Relaxed structures: P21/c Co2Al9(101) on Pn-3m Cu2O(111)

1 cell of Co2Al9(101) on 2 of Cu2O(111), with [010] along [10-1]; the film is strained by −3.5% and −4.5% in the plane and +3.4% along its normal. The learned potential PET-MAD placed the film on the substrate, for up to three pairs of terminations. DFT then relaxed up to 6 Å on each side of the interface, with the rest of the substrate held and the rest of the film rigid, and the same atoms of each slab alone.

The interface (45 Al, 10 Co, 72 Cu and 36 O atoms), relaxed in r2SCAN+rVV10:
163
Lattice="5.996 0 0 0 10.3853 0 0 0 48" pbc="T T F"
O 2.999 1.243 7.218
O 0.001 6.436 7.218
Cu 1.519 0.443 7.872
Cu 4.487 0.474 7.889
Cu 2.973 2.923 7.884
Cu 4.517 5.636 7.872
Cu 1.489 5.667 7.889
Cu 5.971 8.116 7.884
Cu 0.066 2.376 8.101
Cu 3.064 7.569 8.101
O 2.997 4.707 8.375
O 5.995 9.9 8.375
O 5.98 3.453 9.664
O 2.982 8.646 9.664
Cu 3.002 4.97 10.213
Cu 5.988 5.177 10.242
Cu 0.004 10.162 10.213
Cu 2.99 10.37 10.242
Cu 1.473 2.617 10.336
Cu 4.5 2.603 10.329
Cu 1.502 7.796 10.329
Cu 4.471 7.809 10.336
O 2.985 1.713 10.85
O 5.983 6.906 10.85
O 0 0 12.048
O 2.998 5.193 12.048
Cu 0 1.731 12.66
Cu 2.998 1.731 12.66
Cu 1.499 4.327 12.66
Cu 4.497 4.327 12.66
Cu 0 6.923 12.66
Cu 2.998 6.923 12.66
Cu 1.499 9.52 12.66
Cu 4.497 9.52 12.66
O 0 3.462 13.272
O 2.998 8.654 13.272
O 2.998 1.731 14.496
O 0 6.923 14.496
Cu 1.499 0.865 15.108
Cu 4.497 0.865 15.108
Cu 0 3.462 15.108
Cu 2.998 3.462 15.108
Cu 1.499 6.058 15.108
Cu 4.497 6.058 15.108
Cu 0 8.654 15.108
Cu 2.998 8.654 15.108
O 0 0 15.72
O 2.998 5.193 15.72
O 0 3.462 16.944
O 2.998 8.654 16.944
Cu 0 0 17.555
Cu 2.998 0 17.555
Cu 1.499 2.596 17.555
Cu 4.497 2.596 17.555
Cu 0 5.193 17.555
Cu 2.998 5.193 17.555
Cu 1.499 7.789 17.555
Cu 4.497 7.789 17.555
O 2.998 1.731 18.167
O 0 6.923 18.167
O 0 0 19.391
O 2.998 5.193 19.391
Cu 0 1.731 20.003
Cu 2.998 1.731 20.003
Cu 1.499 4.327 20.003
Cu 4.497 4.327 20.003
Cu 0 6.923 20.003
Cu 2.998 6.923 20.003
Cu 1.499 9.52 20.003
Cu 4.497 9.52 20.003
O 0 3.462 20.615
O 2.998 8.654 20.615
O 2.998 1.731 21.839
O 0 6.923 21.839
Cu 1.499 0.865 22.451
Cu 4.497 0.865 22.451
Cu 0 3.462 22.451
Cu 2.998 3.462 22.451
Cu 1.499 6.058 22.451
Cu 4.497 6.058 22.451
Cu 0 8.654 22.451
Cu 2.998 8.654 22.451
O 5.993 0.002 23.037
O 2.998 5.191 23.026
O 0.054 3.41 24.27
O 2.97 8.652 24.292
Cu 1.58 2.527 24.846
Cu 4.511 2.562 24.834
Cu 0.007 5.19 24.804
Cu 2.893 5.335 24.846
Cu 4.505 7.792 24.831
Cu 3.071 0.001 24.91
Cu 1.456 7.751 24.859
Cu 0.211 10.366 24.855
O 5.955 6.894 25.51
O 3.065 1.71 25.585
O 0.474 10.247 26.642
O 2.893 5.427 26.664
Cu 4.479 4.453 26.793
Cu 1.427 4.335 26.983
Cu 4.86 9.414 27.056
O 5.905 3.333 27.31
Cu 2.973 2.299 27.422
Cu 5.887 6.844 27.472
O 3.442 8.352 27.583
Cu 1.44 8.849 27.635
Cu 0.51 1.229 27.986
Cu 2.245 6.517 28.28
Co 3.153 4.309 28.849
Al 4.15 0.879 28.996
Al 5.328 3.352 29.029
Al 3.485 8.467 29.354
Al 4.661 5.954 29.564
Al 0.635 7.706 29.716
Al 2.053 2.514 29.76
Al 1.737 10.349 29.783
Al 1.29 5.082 30.12
Co 0.028 1.522 30.368
Al 5.388 9.807 30.872
Co 4.712 7.728 31.243
Al 3.542 4.174 31.256
Al 2.622 6.77 31.638
Al 4.016 1.525 31.677
Al 0.071 3.303 31.94
Al 3.066 9.319 32.128
Al 5.615 5.827 32.241
Al 1.053 0.707 32.413
Al 0.567 8.354 32.706
Co 1.709 4.911 32.756
Al 2.397 2.814 33.233
Co 3.074 0.71 33.764
Al 4.259 7.54 33.766
Al 3.727 4.898 34.108
Al 5.149 10.107 34.115
Al 4.702 2.295 34.528
Al 1.705 6.644 34.455
Al 0.693 4.022 34.819
Al 2.18 9.195 34.832
Al 1.251 1.345 35.147
Co 0.079 8.251 35.185
Al 5.378 6.162 35.708
Co 4.715 4.045 36.189
Al 3.534 0.522 36.285
Al 2.614 3.082 36.612
Al 4.04 8.279 36.613
Al 3.065 5.638 36.934
Al 0.089 9.979 36.86
Al 5.653 2.159 37.19
Al 1.125 7.465 37.154
Al 0.594 4.779 37.608
Co 1.726 1.196 37.733
Al 2.272 9.519 38.475
Co 2.997 7.421 38.599
Al 4.351 3.844 38.712
Al 3.775 1.256 39.037
Al 4.953 6.373 39.022
Al 1.654 2.988 39.313
Al 4.753 8.933 39.256
Al 0.319 0.597 39.583
Al 2.456 5.43 39.725
Al 1.018 7.553 39.948
Co 0.236 4.738 40.018
Al 5.375 2.736 40.86

The strained slab of P21/c Co2Al9(101) alone (45 Al and 10 Co atoms), relaxed in r2SCAN+rVV10:
55
Lattice="5.996 0 0 0 10.3853 0 0 0 25.6" pbc="T T F"
Al 4.057 1.617 6.853
Co 3.42 4.03 6.851
Al 5.665 3.598 7.144
Al 3.119 8.155 7.299
Al 4.59 5.97 7.435
Al 1.796 0.026 7.576
Al 1.666 5.336 7.697
Al 1.985 2.62 7.986
Al 0.711 7.763 7.995
Co 0.032 1.514 8.242
Al 5.088 9.861 8.159
Co 4.684 7.777 9.083
Al 3.635 4.192 9.226
Al 4.168 1.458 9.708
Al 2.647 6.763 9.709
Al 0.072 3.304 9.923
Al 3.083 9.349 9.985
Al 5.68 5.87 10.073
Al 0.993 0.662 10.25
Al 0.5 8.46 10.589
Co 1.726 4.879 10.657
Al 2.4 2.766 11.1
Co 3.07 0.679 11.668
Al 4.261 7.563 11.68
Al 3.735 4.891 11.985
Al 5.154 10.128 12.063
Al 1.708 6.633 12.345
Al 4.705 2.283 12.418
Al 0.696 4.01 12.709
Al 2.183 9.183 12.722
Al 1.254 1.334 13.037
Co 0.082 8.24 13.075
Al 5.381 6.15 13.598
Co 4.718 4.034 14.079
Al 3.537 0.511 14.175
Al 2.617 3.071 14.502
Al 4.043 8.267 14.503
Al 3.068 5.626 14.824
Al 0.092 9.967 14.75
Al 1.128 7.454 15.045
Al 5.657 2.148 15.08
Al 0.597 4.767 15.498
Co 1.729 1.185 15.623
Al 2.275 9.508 16.365
Co 3 7.409 16.489
Al 4.354 3.833 16.602
Al 3.778 1.245 16.927
Al 4.957 6.362 16.912
Al 4.757 8.921 17.146
Al 1.657 2.977 17.203
Al 0.323 0.585 17.473
Al 2.459 5.419 17.615
Al 1.021 7.542 17.838
Co 0.239 4.726 17.908
Al 5.378 2.725 18.75

The interface (45 Al, 10 Co, 72 Cu and 36 O atoms), relaxed in r2SCAN+rVV10:
163
Lattice="5.996 0 0 0 10.3853 0 0 0 48" pbc="T T F"
O 2.999 1.243 7.213
O 0.001 6.436 7.213
Cu 1.519 0.443 7.867
Cu 4.487 0.474 7.883
Cu 2.973 2.923 7.879
Cu 4.517 5.636 7.867
Cu 1.489 5.667 7.883
Cu 5.971 8.116 7.879
Cu 0.066 2.376 8.096
Cu 3.064 7.569 8.096
O 2.997 4.707 8.369
O 5.995 9.9 8.369
O 5.98 3.453 9.658
O 2.982 8.646 9.658
Cu 3.002 4.97 10.208
Cu 5.988 5.177 10.236
Cu 0.004 10.162 10.208
Cu 2.99 10.37 10.236
Cu 1.473 2.617 10.33
Cu 4.5 2.603 10.323
Cu 1.502 7.796 10.323
Cu 4.471 7.809 10.33
O 2.985 1.713 10.844
O 5.983 6.906 10.844
O 0 0 12.042
O 2.998 5.193 12.042
Cu 0 1.731 12.654
Cu 2.998 1.731 12.654
Cu 1.499 4.327 12.654
Cu 4.497 4.327 12.654
Cu 0 6.923 12.654
Cu 2.998 6.923 12.654
Cu 1.499 9.52 12.654
Cu 4.497 9.52 12.654
O 0 3.462 13.266
O 2.998 8.654 13.266
O 2.998 1.731 14.49
O 0 6.923 14.49
Cu 1.499 0.865 15.102
Cu 4.497 0.865 15.102
Cu 0 3.462 15.102
Cu 2.998 3.462 15.102
Cu 1.499 6.058 15.102
Cu 4.497 6.058 15.102
Cu 0 8.654 15.102
Cu 2.998 8.654 15.102
O 0 0 15.714
O 2.998 5.193 15.714
O 0 3.462 16.938
O 2.998 8.654 16.938
Cu 0 0 17.55
Cu 2.998 0 17.55
Cu 1.499 2.596 17.55
Cu 4.497 2.596 17.55
Cu 0 5.193 17.55
Cu 2.998 5.193 17.55
Cu 1.499 7.789 17.55
Cu 4.497 7.789 17.55
O 2.998 1.731 18.162
O 0 6.923 18.162
O 0 0 19.386
O 2.998 5.193 19.386
Cu 0 1.731 19.998
Cu 2.998 1.731 19.998
Cu 1.499 4.327 19.998
Cu 4.497 4.327 19.998
Cu 0 6.923 19.998
Cu 2.998 6.923 19.998
Cu 1.499 9.52 19.998
Cu 4.497 9.52 19.998
O 0 3.462 20.61
O 2.998 8.654 20.61
O 2.998 1.731 21.834
O 0 6.923 21.834
Cu 1.499 0.865 22.445
Cu 4.497 0.865 22.445
Cu 0 3.462 22.445
Cu 2.998 3.462 22.445
Cu 1.499 6.058 22.445
Cu 4.497 6.058 22.445
Cu 0 8.654 22.445
Cu 2.998 8.654 22.445
O 0.001 0.009 23.014
O 2.998 5.186 23.049
O 0.032 3.262 24.274
O 2.955 8.727 24.277
Cu 5.985 5.063 24.705
Cu 1.447 7.759 24.697
Cu 4.464 7.764 24.701
Cu 5.936 10.321 24.834
Cu 3.046 5.333 24.881
Cu 2.993 0.037 25.013
Cu 1.581 2.488 24.954
Cu 4.509 2.473 24.987
O 5.951 6.831 25.218
O 3.037 1.704 25.793
O 5.942 10.014 26.613
O 3.074 5.463 26.706
Cu 1.563 4.409 26.781
Cu 1.499 9.028 26.982
Cu 4.525 4.417 27.076
Cu 5.844 6.776 27.149
Cu 4.487 9.045 27.14
O 0.068 3.459 27.437
Cu 2.808 1.209 27.661
O 2.983 8.234 27.82
Cu 2.083 6.503 28.224
Cu 0.295 0.423 28.301
Al 0.989 2.756 28.813
Co 0.278 5.033 28.808
Al 5.969 7.224 29.57
Al 2.832 8.624 29.568
Al 4.293 0.32 29.85
Co 1.971 0.894 29.838
Al 1.935 5.01 30.309
Al 3.298 2.614 30.613
Al 5.377 4.327 30.794
Al 0.727 9.531 30.781
Co 4.673 8.637 31.106
Al 0.096 1.776 31.155
Al 3.957 6.537 31.296
Co 3.369 4.467 32.094
Al 2.274 0.812 32.25
Al 2.829 8.58 32.641
Al 1.302 3.483 32.677
Al 4.79 0.016 32.774
Al 1.809 6.042 33.039
Al 5.727 7.767 33.102
Al 4.294 2.568 33.238
Al 5.198 5.163 33.51
Co 0.386 1.595 33.695
Al 1.044 9.854 34.107
Co 1.752 7.781 34.647
Al 2.928 4.3 34.684
Al 2.364 1.617 35.043
Al 3.855 6.831 35.027
Al 0.376 3.344 35.345
Al 3.373 9.38 35.418
Al 5.354 0.733 35.685
Al 0.843 5.892 35.693
Al 5.906 8.435 36.035
Co 4.749 4.948 36.115
Al 4.036 2.862 36.536
Co 3.361 0.761 37.059
Al 2.214 7.616 37.127
Al 2.718 4.947 37.502
Al 1.286 10.18 37.488
Al 4.745 6.692 37.762
Al 1.758 2.356 37.877
Al 4.321 9.284 38.092
Al 5.714 4.105 38.166
Al 5.197 1.437 38.404
Co 0.398 8.292 38.567
Al 1.024 6.222 39.159
Co 1.708 4.118 39.561
Al 2.98 0.555 39.684
Al 2.48 8.353 39.796
Al 3.757 3.045 40.066
Al 3.404 5.651 40.177
Al 0.271 10.052 40.182
Al 0.76 2.201 40.495
Al 5.045 7.662 40.465
Al 5.766 4.675 40.893

The strained slab of P21/c Co2Al9(101) alone (45 Al and 10 Co atoms), relaxed in r2SCAN+rVV10:
55
Lattice="5.996 0 0 0 10.3853 0 0 0 25.6" pbc="T T F"
Al 0.995 2.923 6.791
Co 0.328 5.157 6.825
Co 1.898 0.939 7.742
Al 2.731 8.452 7.756
Al 4.134 0.213 7.992
Al 0.352 7.134 8.14
Al 2.026 5.077 8.242
Al 3.296 2.618 8.462
Al 5.399 4.317 8.7
Al 0.671 9.627 8.725
Al 0.051 1.779 9.033
Co 4.685 8.61 9.117
Al 4.02 6.505 9.32
Co 3.397 4.44 10.017
Al 2.261 0.842 10.157
Al 1.324 3.455 10.559
Al 2.79 8.565 10.553
Al 4.755 10.376 10.765
Al 1.774 6.038 10.878
Al 4.281 2.541 11.135
Al 5.742 7.742 11.073
Al 5.215 5.11 11.447
Co 0.377 1.581 11.589
Al 1.058 9.849 12.031
Al 2.922 4.296 12.584
Co 1.754 7.759 12.555
Al 2.365 1.599 12.947
Al 3.857 6.813 12.931
Al 0.378 3.326 13.249
Al 3.375 9.362 13.322
Al 5.356 0.715 13.589
Al 0.845 5.874 13.597
Al 5.908 8.417 13.939
Co 4.751 4.93 14.019
Al 4.038 2.844 14.44
Co 3.363 0.743 14.963
Al 2.216 7.598 15.031
Al 2.72 4.929 15.407
Al 1.288 10.162 15.392
Al 4.747 6.674 15.666
Al 1.76 2.338 15.781
Al 4.322 9.266 15.996
Al 5.716 4.087 16.07
Al 5.199 1.419 16.308
Co 0.4 8.274 16.471
Al 1.026 6.204 17.063
Co 1.71 4.099 17.465
Al 2.982 0.537 17.588
Al 2.482 8.335 17.7
Al 3.759 3.027 17.97
Al 3.406 5.633 18.081
Al 0.273 10.034 18.086
Al 0.762 2.182 18.399
Al 5.047 7.644 18.369
Al 5.768 4.657 18.797

The interface (45 Al, 10 Co, 72 Cu and 36 O atoms), relaxed in r2SCAN+rVV10:
163
Lattice="5.996 0 0 0 10.3853 0 0 0 46.08" pbc="T T F"
O 2.999 1.243 6.595
O 0.001 6.436 6.595
Cu 1.519 0.443 7.249
Cu 4.517 5.636 7.249
Cu 4.487 0.474 7.266
Cu 2.973 2.923 7.261
Cu 1.489 5.667 7.266
Cu 5.971 8.116 7.261
Cu 0.066 2.376 7.478
Cu 3.064 7.569 7.478
O 2.997 4.707 7.752
O 5.995 9.9 7.752
O 5.98 3.453 9.041
O 2.982 8.646 9.041
Cu 3.002 4.97 9.59
Cu 5.988 5.177 9.619
Cu 0.004 10.162 9.59
Cu 2.99 10.37 9.619
Cu 1.473 2.617 9.713
Cu 4.5 2.603 9.706
Cu 1.502 7.796 9.706
Cu 4.471 7.809 9.713
O 2.985 1.713 10.227
O 5.983 6.906 10.227
O 0 0 11.425
O 2.998 5.193 11.425
Cu 0 1.731 12.037
Cu 2.998 1.731 12.037
Cu 1.499 4.327 12.037
Cu 4.497 4.327 12.037
Cu 0 6.923 12.037
Cu 2.998 6.923 12.037
Cu 1.499 9.52 12.037
Cu 4.497 9.52 12.037
O 0 3.462 12.649
O 2.998 8.654 12.649
O 2.998 1.731 13.873
O 0 6.923 13.873
Cu 1.499 0.865 14.485
Cu 4.497 0.865 14.485
Cu 0 3.462 14.485
Cu 2.998 3.462 14.485
Cu 1.499 6.058 14.485
Cu 4.497 6.058 14.485
Cu 0 8.654 14.485
Cu 2.998 8.654 14.485
O 0 0 15.097
O 2.998 5.193 15.097
O 0 3.462 16.32
O 2.998 8.654 16.32
Cu 0 0 16.932
Cu 2.998 0 16.932
Cu 1.499 2.596 16.932
Cu 4.497 2.596 16.932
Cu 0 5.193 16.932
Cu 2.998 5.193 16.932
Cu 1.499 7.789 16.932
Cu 4.497 7.789 16.932
O 2.998 1.731 17.544
O 0 6.923 17.544
O 0 0 18.768
O 2.998 5.193 18.768
Cu 0 1.731 19.38
Cu 2.998 1.731 19.38
Cu 1.499 4.327 19.38
Cu 4.497 4.327 19.38
Cu 0 6.923 19.38
Cu 2.998 6.923 19.38
Cu 1.499 9.52 19.38
Cu 4.497 9.52 19.38
O 0 3.462 19.992
O 2.998 8.654 19.992
O 2.998 1.731 21.216
O 0 6.923 21.216
Cu 1.499 0.865 21.828
Cu 4.497 0.865 21.828
Cu 0 3.462 21.828
Cu 2.998 3.462 21.828
Cu 1.499 6.058 21.828
Cu 4.497 6.058 21.828
Cu 0 8.654 21.828
Cu 2.998 8.654 21.828
O 0.002 0.005 22.424
O 2.999 5.183 22.431
O 2.929 8.774 23.633
O 0.074 3.391 23.654
Cu 1.401 7.829 24.108
Cu 4.451 7.785 24.056
Cu 0.109 0.202 24.249
Cu 2.891 5.481 24.24
Cu 3.02 0.145 24.322
Cu 5.982 5.106 24.312
Cu 1.62 2.658 24.398
Cu 4.557 2.673 24.423
O 5.929 6.885 24.719
O 3.11 1.833 25.132
O 0.099 0.384 26.045
O 2.795 5.846 26.022
Cu 4.833 9.242 25.99
Cu 1.536 4.378 26.385
Cu 4.153 4.525 26.448
O 2.716 9.549 26.357
Cu 0.314 2.204 26.544
Cu 2.897 7.665 26.46
Cu 5.539 6.929 26.652
Cu 2.714 2.314 27.081
Cu 0.905 9.294 27.203
Al 3.506 0.044 27.694
O 5.293 3.432 27.752
Al 5.61 5.106 28.425
Co 4.564 8.37 28.377
Al 2.603 4.144 28.726
Al 0.711 7.498 28.78
Al 4.606 2.217 28.933
Al 5.826 10.12 29.242
Al 3.414 6.538 29.345
Al 1.965 1.443 29.416
Al 2.623 9.147 29.773
Co 1.33 5.642 29.969
Al 0.713 3.551 30.492
Co 5.959 1.474 30.798
Al 4.838 8.259 30.865
Al 5.327 5.646 31.241
Al 3.871 0.511 31.264
Al 1.367 7.412 31.549
Al 4.332 3.054 31.649
Al 0.86 9.942 31.87
Al 2.368 4.83 31.962
Al 1.829 2.069 32.282
Co 2.979 9.014 32.334
Al 3.688 6.92 32.806
Co 4.355 4.812 33.307
Al 5.509 1.293 33.352
Al 0.44 3.841 33.684
Al 4.975 9.021 33.721
Al 2.988 0.363 34.023
Al 5.985 6.399 34.096
Al 3.442 2.918 34.339
Al 1.998 8.14 34.397
Co 1.353 1.968 34.746
Al 2.542 5.481 34.733
Al 0.673 10.27 35.302
Co 0.025 8.159 35.75
Al 4.772 4.593 35.834
Al 5.29 2.003 36.162
Al 3.969 7.167 36.323
Al 1.36 3.691 36.409
Al 4.347 9.722 36.468
Al 2.453 1.186 36.681
Al 0.894 6.271 36.72
Al 1.918 8.82 37.187
Co 2.948 5.278 37.31
Co 4.294 1.128 38.148
Al 3.39 3.193 38.197
Al 0.252 0.013 38.401
Al 4.957 5.302 38.462
Al 0.08 2.637 38.785
Al 5.911 7.709 38.765
Al 2.894 7.072 38.973
Al 1.415 4.884 39.111
Al 3.927 9.458 39.267
Al 2.305 1.054 39.508
Co 1.693 9.011 39.574

The strained slab of P21/c Co2Al9(101) alone (45 Al and 10 Co atoms), relaxed in r2SCAN+rVV10:
55
Lattice="5.996 0 0 0 10.3853 0 0 0 25.6" pbc="T T F"
Al 3.69 10.228 6.792
Al 5.33 5.523 7.688
Co 4.557 8.254 7.71
Al 0.801 7.605 7.961
Al 4.54 2.013 8.089
Al 3.071 4.103 8.444
Al 5.94 10.016 8.379
Al 2.072 1.371 8.686
Al 3.271 6.639 8.718
Al 2.683 9.181 8.982
Al 0.533 3.518 9.124
Co 1.302 5.598 9.082
Co 0.022 1.457 9.918
Al 4.894 8.242 10.108
Al 3.967 0.47 10.523
Al 5.397 5.553 10.504
Al 1.367 7.385 10.727
Al 4.392 3.055 10.819
Al 2.314 4.761 11.087
Al 0.895 9.941 11.073
Al 1.81 2.139 11.385
Co 2.995 8.981 11.533
Al 3.68 6.863 11.973
Co 4.364 4.782 12.524
Al 5.533 1.295 12.554
Al 0.457 3.838 12.897
Al 4.98 9 12.903
Al 2.993 0.342 13.205
Al 5.99 6.378 13.278
Al 3.447 2.897 13.521
Al 2.003 8.119 13.579
Co 1.358 1.946 13.927
Al 2.547 5.46 13.914
Al 0.678 10.249 14.484
Co 0.03 8.138 14.932
Al 4.777 4.572 15.016
Al 5.295 1.982 15.344
Al 3.974 7.146 15.505
Al 1.365 3.67 15.591
Al 4.352 9.701 15.65
Al 2.458 1.165 15.862
Al 0.899 6.25 15.901
Al 1.923 8.799 16.368
Co 2.953 5.257 16.491
Co 4.299 1.107 17.33
Al 3.395 3.172 17.379
Al 4.963 5.28 17.644
Al 0.257 10.377 17.583
Al 5.917 7.688 17.947
Al 0.085 2.615 17.967
Al 2.9 7.051 18.154
Al 1.421 4.863 18.293
Al 3.933 9.436 18.448
Al 2.311 1.033 18.69
Co 1.698 8.99 18.756
